Relaxed structures from a DFT study of gaseous GeCl3(OMe); name: trichloro(methoxy)germane

They can include metastable forms and fragments. An ion may have rearranged or come apart. Learned potentials proposed many of the starting structures.

The cation of GeCl3(OMe) (1 C, 3 Cl, 1 Ge, 3 H and 1 O atoms, charge +1, doublet), relaxed in ωB97X-D3(BJ):
9
pbc="F F F"
Ge 0.23 1.148 -0.979
Cl -1.343 1.001 -2.313
Cl -0.112 2.32 0.7
Cl 2.145 1.207 -1.748
C -0.224 -1.098 0.929
O 0.202 -0.685 -0.301
H 0.638 -1.646 1.376
H -0.605 -0.31 1.577
H -0.93 -1.937 0.759

The anion of GeCl3(OMe) (1 C, 3 Cl, 1 Ge, 3 H and 1 O atoms, charge -1, doublet), relaxed in ωB97X-D3(BJ):
9
pbc="F F F"
Ge -0.662 -0.046 -1.306
Cl -1.138 2.208 -0.695
Cl 1.447 0.158 -2.041
Cl -1.365 -2.08 -2.225
C 0.372 -0.014 1.284
O -0.404 -0.713 0.339
H -0.111 0.918 1.597
H 1.366 0.231 0.889
H 0.496 -0.663 2.158
